Relaxed surfaces of Sr2WO5 (Pnma)

Miller indices refer to the conventional cell with roughly a = 7.2 Å, b = 5.6 Å, c = 11.0 Å. A slab's termination, or an adsorbate's site, needn't be the most stable one. Unless it was free, the lattice is the bulk crystal's, which may come from another functional.

A (210) slab (80 O, 32 Sr and 16 W atoms), relaxed in r2SCAN with the first 54 atoms held:
128
Lattice="10.9451 0 0 0 13.2324 0 0 0 28.5608" pbc="T T F"
Sr 7.844 0.883 11.886
Sr 8.574 7.5 11.886
O 6.677 5.614 12.221
O 9.741 12.23 12.221
O 3.237 0.641 12.259
O 2.235 7.257 12.259
Sr 10.014 3.845 12.42
W 6.177 3.864 12.39
Sr 6.404 10.461 12.42
W 10.24 10.48 12.39
O 5.473 1.964 12.769
O 0 8.58 12.769
Sr 0.932 0.083 13.118
W 4.768 0.064 13.148
W 0.705 6.68 13.148
Sr 4.541 6.699 13.118
O 7.708 3.286 13.279
O 1.204 4.93 13.317
O 8.71 9.903 13.279
O 4.269 11.546 13.317
O 9.741 1.343 13.745
Sr 3.101 3.044 13.652
O 9.801 6.345 13.663
O 6.677 7.959 13.745
Sr 2.371 9.66 13.652
O 6.617 12.961 13.663
O 5.473 4.29 14.28
O 0 10.906 14.28
O 4.269 0.621 14.816
O 1.204 7.237 14.816
O 1.144 2.235 14.897
Sr 7.844 5.536 14.909
O 4.328 8.851 14.897
Sr 8.574 12.152 14.909
O 9.741 3.65 15.244
O 6.677 10.266 15.244
O 3.237 5.294 15.281
O 2.235 11.91 15.281
Sr 6.404 1.881 15.442
W 10.24 1.9 15.413
W 6.177 8.516 15.413
Sr 10.014 8.497 15.442
O 0 0 15.792
O 5.473 6.616 15.792
Sr 0.932 4.735 16.141
Sr 4.541 11.351 16.141
W 4.768 4.716 16.17
W 0.705 11.332 16.17
O 8.71 1.323 16.302
O 4.269 2.966 16.339
O 7.708 7.939 16.302
O 1.204 9.582 16.339
Sr 2.371 1.08 16.675
Sr 3.101 7.696 16.675
O 9.357 4.968 7.883
O 7.422 11.754 8.015
O 5.664 8.137 8.484
O 0.815 6.323 8.848
O 4.704 12.952 8.816
Sr 7.657 9.423 8.906
Sr 8.454 2.963 9.05
W 10.064 5.796 9.295
O 9.189 7.394 9.26
W 6.371 12.37 9.35
O 7.065 0.897 9.402
O 3.106 9.332 9.382
O 2.446 2.744 9.588
Sr 6.51 6.081 9.717
O 5.532 10.598 9.748
Sr 9.805 12.413 9.692
O 1.144 0.324 9.836
O 0.067 3.778 9.771
W 4.686 8.633 10.007
Sr 4.612 1.776 10.227
W 0.852 2.101 10.213
O 9.864 1.557 10.326
O 4.242 6.852 10.31
Sr 1.002 8.457 10.286
O 8.793 5.014 10.492
Sr 2.344 5.193 10.488
Sr 3.286 11.659 10.477
O 6.555 3.398 10.637
O 9.851 9.964 10.647
O 7.663 11.843 10.663
O 6.621 8.331 10.801
O 10.941 6.279 11.254
O 5.429 12.928 11.297
O 4.318 9.188 11.768
O 1.149 10.876 11.845
O 4.322 4.247 11.89
O 1.079 2.333 11.963
O 6.552 12.863 16.598
O 6.622 4.32 16.716
O 9.795 10.949 16.67
O 9.791 6.008 16.793
O 10.901 2.269 17.264
O 5.468 8.917 17.307
O 1.149 6.865 17.76
O 2.19 3.353 17.898
O 4.379 5.233 17.914
O 1.083 11.798 17.924
Sr 8.758 3.537 18.084
Sr 7.816 10.003 18.072
O 3.321 10.182 18.069
O 4.392 0.407 18.235
Sr 10.085 0.188 18.334
Sr 6.475 6.74 18.275
O 9.715 8.344 18.25
W 6.325 13.095 18.348
W 10.159 6.564 18.554
O 6.616 1.64 18.725
O 0.06 4.598 18.812
Sr 1.038 9.115 18.844
O 5.54 11.418 18.79
Sr 4.332 2.783 18.869
O 7.919 12.452 18.973
O 1.593 1.067 19.159
W 0.899 2.826 19.211
O 8.578 5.864 19.179
O 3.716 7.802 19.301
W 4.592 9.4 19.266
Sr 2.982 12.233 19.511
O 10.177 2.244 19.744
Sr 2.185 5.773 19.654
O 6.287 8.873 19.713
O 0.192 7.059 20.077
O 1.95 3.442 20.545
O 3.884 10.228 20.678

A (111) slab (60 O, 24 Sr and 12 W atoms), relaxed in r2SCAN with the first 38 atoms held:
96
Lattice="9.0968 0 0 3.3838 11.7952 0 0 0 27.6397" pbc="T T F"
Sr 2.658 3.395 11.73
Sr 7.734 11.64 11.707
O 1.692 0.819 11.78
O 7.932 6.717 11.78
Sr 4.109 10.039 11.83
Sr 8.13 1.794 11.853
O 10.534 11.231 11.994
O 7.318 4.166 12.132
Sr 10.59 7.471 12.401
O 9.865 5.04 12.725
O 4.293 7.568 12.892
O 3.835 4.874 13.3
W 8.158 5.346 13.303
O 5.789 10.696 13.487
O 3.625 1.377 13.622
Sr 6.966 8.542 13.598
O 0 0 13.82
W 1.918 0.756 13.828
O 1.078 2.417 13.799
O 6.24 5.898 13.82
O 11.403 9.378 13.841
W 10.563 11.039 13.812
Sr 5.515 3.253 14.042
O 8.856 10.418 14.017
O 6.692 1.099 14.153
W 4.322 6.449 14.337
O 8.645 6.922 14.34
O 8.187 4.227 14.748
O 2.616 6.755 14.915
Sr 1.89 4.324 15.238
O 5.162 7.629 15.507
O 1.947 0.564 15.646
Sr 8.371 1.756 15.81
Sr 4.35 10.001 15.787
Sr 4.747 0.155 15.933
O 4.548 5.078 15.86
Sr 9.822 8.4 15.91
O 10.789 10.976 15.86
O 4.792 2.211 7.841
O 1.593 1.25 7.898
O 3.554 7.012 7.958
Sr 7.256 11.773 8.011
Sr 2.77 3.451 8.114
O 10.512 5.456 8.394
Sr 5.121 8.687 8.703
O 7.777 9.337 8.88
W 2.291 6.839 9.232
O 7.087 2.921 9.436
O 6.93 6.742 9.362
O 5.597 0.391 9.538
O 5.483 10.961 9.533
W 5.422 2.336 9.637
W 1.397 0.952 9.692
O 9.682 7.536 9.686
Sr 10.352 10.324 9.731
Sr 8.541 4.818 9.814
O 3.257 1.554 9.916
O 4.449 3.941 9.858
O 8.831 0.223 9.97
O 2.976 8.586 9.974
O 0.881 2.783 10.089
W 7.758 8.16 10.29
O 2.83 5.967 10.692
O 6.149 8.67 11.018
Sr 5.383 5.802 11.27
O 5.438 2.109 11.512
O 8.769 9.187 11.485
O 6.946 9.708 16.049
O 3.941 2.474 16.25
Sr 7.459 5.705 16.72
O 6.47 3.281 16.755
O 9.526 3.389 17.24
O 10.072 6.164 17.22
W 4.781 3.687 17.451
O 11.488 9.03 17.575
Sr 3.78 6.807 17.654
O 2.924 4.287 17.842
W 6.925 9.509 17.83
O 8.964 10.152 17.8
O 3.595 11.598 17.811
O 6.832 0.77 17.929
W 11.058 10.865 17.914
Sr 2.127 1.698 18.014
O 5.243 8.984 18.04
O 5.499 5.17 18.307
O 7.694 7.936 18.305
O 6.719 11.191 18.63
W 10.249 4.812 18.683
O 4.823 2.502 18.884
Sr 7.654 3.018 18.964
O 8.508 5.224 19.096
Sr 9.871 8.038 19.284
Sr 5.287 0.218 19.617
O 1.112 3.265 19.697
O 2.048 6.066 19.675
O 10.712 10.571 19.69

A (111) slab (60 O, 24 Sr and 12 W atoms), relaxed in r2SCAN with the first 38 atoms held:
96
Lattice="9.0968 0 0 3.3838 11.7952 0 0 0 27.7397" pbc="T T F"
Sr 7.734 1.484 11.757
O 5.076 2.458 11.83
Sr 6.042 5.034 11.78
O 11.316 8.356 11.83
Sr 2.417 3.433 11.903
Sr 7.493 11.678 11.88
O 1.437 1.075 12.044
O 10.702 5.805 12.182
Sr 4.877 9.11 12.451
O 4.152 6.679 12.775
O 7.677 9.207 12.942
O 7.219 6.512 13.35
W 2.445 6.985 13.353
O 5.789 0.54 13.537
Sr 10.35 10.181 13.648
O 7.009 3.016 13.672
O 4.462 4.056 13.849
W 1.466 0.883 13.862
O 3.384 1.639 13.87
W 5.302 2.395 13.878
O 9.624 7.537 13.87
O 5.69 11.017 13.891
O 8.856 0.262 14.067
Sr 8.899 4.892 14.092
O 0.979 2.738 14.203
W 7.706 8.088 14.387
O 2.932 8.561 14.39
O 2.474 5.866 14.798
O 5.999 8.394 14.965
Sr 5.274 5.963 15.288
O 8.546 9.268 15.557
O 5.331 2.203 15.696
Sr 7.734 11.64 15.837
O 1.692 0.819 15.91
Sr 2.658 3.395 15.86
O 7.932 6.717 15.91
Sr 8.13 1.794 15.983
Sr 4.109 10.039 15.96
O 8.22 4.361 7.825
O 4.844 2.615 7.981
Sr 9.039 6.625 7.997
Sr 5.91 4.855 8.107
O 7.401 8.49 8.231
O 5.019 7.179 8.354
Sr 8.565 10.777 8.567
O 11.122 10.653 8.738
O 10.526 8.032 9.307
W 5.855 8.529 9.278
O 10.253 4.915 9.474
Sr 1.101 0.211 9.647
O 9.075 2.25 9.601
O 6.303 10.392 9.578
W 8.652 4.025 9.669
W 4.857 2.437 9.763
O 7.661 5.812 9.834
O 6.654 3.335 9.879
O 4.064 9.077 9.852
O 5.697 0.785 9.989
O 3.183 1.706 10.046
O 4.24 4.319 10.127
Sr 3.078 6.44 10.066
W 11.113 9.643 10.217
O 6.27 7.823 10.843
O 9.395 9.964 10.777
Sr 8.782 7.414 11.354
O 11.937 10.879 11.368
O 8.635 4.028 11.565
O 10.703 10.794 16.358
O 7.346 4.092 16.482
Sr 10.61 7.407 16.508
O 9.831 5.069 16.908
O 4.114 7.712 17.118
O 3.851 5.022 17.271
W 8.102 5.416 17.584
Sr 6.947 8.486 17.563
O 5.946 10.801 17.62
O 3.508 1.749 17.803
O 0.874 2.332 17.828
O 6.242 6.018 17.9
W 1.938 0.849 17.998
O 3.44 11.497 17.955
Sr 5.523 3.353 18.177
W 10.607 11.117 18.167
O 6.671 1.007 18.285
O 8.75 7.098 18.352
O 9.083 10.091 18.366
W 4.301 6.494 18.628
Sr 1.808 4.357 19.006
O 8.318 4.509 19.104
O 2.499 6.854 19.086
O 5.206 7.799 19.577
O 4.314 5.024 19.744
Sr 4.49 10.111 19.72
O 11.236 10.207 19.727
O 1.926 0.591 19.769
Sr 9.872 8.304 19.939

A (010) slab (40 O, 16 Sr and 8 W atoms), relaxed in r2SCAN with the first 26 atoms held:
64
Lattice="7.209 0 0 0 10.9451 0 0 0 26.4963" pbc="T T F"
O 5.241 1.144 11.861
Sr 0.152 2.371 11.861
Sr 3.757 3.101 11.861
O 1.637 4.328 11.861
W 2.252 6.177 11.861
Sr 5.891 6.404 11.861
O 3.312 7.708 11.861
O 6.916 8.71 11.861
Sr 2.287 10.014 11.861
W 5.856 10.24 11.861
O 0 0 13.248
O 3.605 5.473 13.248
O 1.157 6.677 13.237
O 4.761 9.741 13.237
O 2.448 1.204 13.26
O 6.052 4.269 13.26
W 1.353 0.705 14.635
Sr 4.922 0.932 14.635
O 0.293 2.235 14.635
O 3.897 3.237 14.635
Sr 1.318 4.541 14.635
W 4.957 4.768 14.635
O 5.572 6.617 14.635
Sr 3.452 7.844 14.635
Sr 7.057 8.574 14.635
O 1.968 9.801 14.635
O 2.847 1.166 7.846
O 3.689 5.058 7.795
O 6.518 4.785 7.856
O 0.105 10.903 8.049
Sr 1.539 4.388 8.918
W 5.097 5.033 8.886
W 1.575 0.707 8.986
Sr 5.369 1.142 9.069
O 0.537 2.277 9.223
Sr 7.13 8.803 9.283
O 5.631 6.753 9.377
Sr 3.469 7.903 9.391
O 2.089 9.778 9.382
O 5.34 3.554 9.944
O 1.273 6.651 10.348
O 4.879 9.729 10.36
O 2.523 1.241 10.538
O 3.664 5.45 10.467
O 0.019 0.029 10.666
O 3.585 5.501 15.83
O 1.082 6.714 15.958
O 7.15 10.923 16.029
O 2.331 1.179 16.149
O 5.934 4.256 16.137
O 5.473 9.026 16.552
O 5.183 1.281 17.12
Sr 0.135 2.43 17.105
O 1.516 4.305 17.114
Sr 3.684 3.331 17.213
O 3.067 7.75 17.274
Sr 5.445 6.615 17.428
W 2.03 6.18 17.511
Sr 2.066 9.86 17.579
W 5.716 10.505 17.61
O 3.499 5.431 18.447
O 4.295 10.258 18.64
O 0.757 6.638 18.651
O 7.125 10.53 18.701

A (013) slab (80 O, 32 Sr and 16 W atoms), relaxed in r2SCAN with the first 50 atoms held:
128
Lattice="7.209 0 0 0 19.9206 0 0 0 27.9811" pbc="T T F"
O 2.448 7.605 11.954
O 1.157 17.566 11.954
Sr 0.152 9.415 12.161
Sr 3.452 19.376 12.161
W 1.353 6.182 12.293
W 2.252 16.142 12.293
Sr 2.287 2.965 12.45
O 0 4.636 12.466
Sr 4.922 6.306 12.483
Sr 1.318 12.925 12.45
O 3.605 14.596 12.466
Sr 5.891 16.267 12.483
W 5.856 3.09 12.64
W 4.957 13.05 12.64
Sr 3.757 9.816 12.771
Sr 7.057 19.777 12.771
O 4.761 1.666 12.978
O 6.052 11.626 12.978
O 2.448 5.307 13.466
O 1.157 15.267 13.466
O 0.293 7.023 13.572
O 3.312 16.983 13.572
O 1.968 0.53 13.797
O 1.637 10.491 13.797
O 0 2.318 13.991
O 3.605 12.278 13.991
O 5.241 4.105 14.184
O 5.572 14.066 14.184
O 3.897 7.573 14.409
O 6.916 17.533 14.409
O 6.052 9.289 14.515
O 4.761 19.249 14.515
O 2.448 2.97 15.003
O 1.157 12.93 15.003
Sr 0.152 4.78 15.21
Sr 3.452 14.74 15.21
W 1.353 1.546 15.341
W 2.252 11.506 15.341
O 0 0 15.515
Sr 4.922 1.671 15.531
Sr 1.318 8.29 15.498
O 3.605 9.96 15.515
Sr 5.891 11.631 15.531
Sr 2.287 18.25 15.498
W 4.957 8.414 15.688
W 5.856 18.374 15.688
Sr 3.757 5.181 15.82
Sr 7.057 15.141 15.82
O 6.052 6.99 16.027
O 4.761 16.951 16.027
O 2.042 9.992 7.908
O 5.827 18.464 8.228
O 6.982 11.732 8.268
O 1.18 0.026 8.384
O 4.793 8.431 8.42
O 0.029 6.702 8.455
O 3.535 16.74 8.489
O 4.034 1.87 8.749
O 1.53 2.643 8.942
O 2.268 12.663 8.973
W 1.329 11.077 9.137
W 2.421 1.052 9.22
Sr 6.106 0.723 9.263
Sr 3.549 4.276 9.263
Sr 2.349 8.012 9.341
Sr 1.376 17.621 9.335
Sr 5.043 10.679 9.43
Sr 0.054 13.87 9.385
W 4.839 17.61 9.441
W 6.05 7.673 9.464
O 7.207 9.185 9.531
O 3.469 19.266 9.53
O 5.965 16.159 9.663
Sr 7.093 4.596 9.849
O 4.955 6.105 9.789
Sr 3.736 14.465 9.854
O 2.385 10.17 10.491
O 0.279 11.671 10.718
O 1.638 15.207 10.695
O 2.01 5.052 10.796
O 5.688 18.702 10.924
O 2.061 1.004 10.984
O 0.02 6.829 11.011
O 5.221 8.571 11.124
O 3.689 16.918 11.052
O 6.803 2.194 11.283
O 4.012 12.292 11.255
O 4.684 3.883 11.461
O 6.073 14.017 11.524
O 2.469 0.579 16.457
O 1.079 10.713 16.52
O 0.408 2.304 16.726
O 3.199 12.402 16.699
O 1.617 6.025 16.858
O 0.084 17.599 16.929
O 3.625 7.767 16.97
O 5.665 13.592 16.997
O 2.084 15.815 17.058
O 5.615 9.543 17.185
O 3.883 2.925 17.263
O 5.243 19.31 17.286
O 5.99 4.426 17.49
Sr 0.132 0.131 18.127
Sr 3.489 10 18.132
O 1.35 8.491 18.192
O 2.361 18.358 18.318
O 3.602 5.411 18.45
W 2.446 6.923 18.517
O 7.073 15.25 18.451
W 1.235 16.906 18.54
Sr 3.659 0.726 18.596
Sr 1.439 3.917 18.551
Sr 5.953 6.583 18.64
Sr 4.98 16.895 18.646
Sr 7.154 10.32 18.718
Sr 2.502 13.873 18.718
W 4.934 3.519 18.844
W 6.026 13.544 18.761
O 5.872 1.933 19.008
O 5.135 11.953 19.039
O 0.429 12.726 19.232
O 3.633 7.894 19.526
O 7.139 17.777 19.492
O 1.188 6.165 19.561
O 4.784 14.57 19.597
O 3.378 2.864 19.713
O 2.222 16.053 19.753
O 5.647 4.604 20.073

A (011) slab (60 O, 24 Sr and 12 W atoms), relaxed in r2SCAN with the first 44 atoms held:
96
Lattice="7.209 0 0 0 12.2709 0 0 0 30.2459" pbc="T T F"
O 5.241 0.393 12.094
O 5.572 6.529 12.094
O 6.052 3.812 12.259
O 4.761 9.948 12.259
Sr 0.152 1.488 12.649
Sr 3.452 7.623 12.649
O 3.605 4.881 12.814
O 0 11.017 12.814
Sr 3.757 2.139 12.979
Sr 7.057 8.275 12.979
O 1.157 5.95 13.368
O 2.448 12.085 13.368
O 1.637 3.234 13.534
O 1.968 9.369 13.534
W 2.252 4.883 14.37
W 1.353 11.018 14.37
Sr 5.891 5.085 14.472
Sr 4.922 11.22 14.472
O 6.052 2.548 14.754
O 4.761 8.683 14.754
O 0.293 0.112 15.062
O 3.312 6.248 15.062
O 3.605 3.627 15.288
O 0 9.762 15.288
O 3.897 1.006 15.514
O 6.916 7.141 15.514
O 1.157 4.706 15.822
O 2.448 10.842 15.822
Sr 1.318 2.169 16.104
Sr 2.287 8.304 16.104
W 4.957 2.371 16.207
W 5.856 8.507 16.207
O 5.572 4.02 17.042
O 5.241 10.156 17.042
O 6.052 1.304 17.208
O 4.761 7.439 17.208
Sr 3.452 5.115 17.597
Sr 0.152 11.25 17.597
O 3.605 2.373 17.762
O 0 8.508 17.762
Sr 7.057 5.766 17.927
Sr 3.757 11.902 17.927
O 1.157 3.441 18.317
O 2.448 9.577 18.317
O 0.03 0.952 8.096
O 3.811 7.351 8.087
Sr 3.517 9.962 8.106
O 2.677 2.31 8.229
O 1.32 8.648 8.233
Sr 3.66 4.679 8.316
Sr 0.032 10.834 8.395
O 1.629 5.778 8.625
O 2.132 11.726 8.686
W 1.534 1.322 9.212
W 2.209 7.407 9.268
Sr 5.256 1.494 9.646
Sr 5.711 7.525 9.743
O 4.966 11.231 9.655
O 5.91 5.105 9.776
O 0.489 2.522 10.168
O 3.296 8.764 10.177
O 3.512 6.077 10.447
O 3.94 3.447 10.54
O 0.108 12.156 10.514
O 6.847 9.557 10.564
O 2.607 1.03 10.712
O 1.116 7.298 10.758
Sr 1.102 4.76 11.039
Sr 2.384 10.903 11.2
W 4.873 4.861 11.295
W 5.937 11.019 11.289
O 1.53 0.78 18.633
O 1.997 6.865 18.686
W 1.198 8.6 19.35
W 2.373 2.473 19.386
Sr 4.56 8.524 19.47
Sr 5.858 2.592 19.557
O 3.431 4.005 19.806
O 0.504 10.212 20.026
O 4.603 10.866 20.002
O 3.664 1.188 20.11
O 6.634 4.863 20.194
O 6.879 7.655 20.154
O 1.324 2.508 20.852
O 2.155 8.299 20.912
Sr 2.145 5.706 21.028
Sr 1.331 0.093 21.13
O 6.12 0.83 21.289
O 4.468 6.709 21.256
W 4.869 11.816 21.506
W 5.881 5.646 21.636
Sr 0.126 8.804 22.262
O 5.82 10.652 22.48
O 3.374 12.006 22.45
O 5.203 4.352 22.551
O 7.208 6.386 22.629
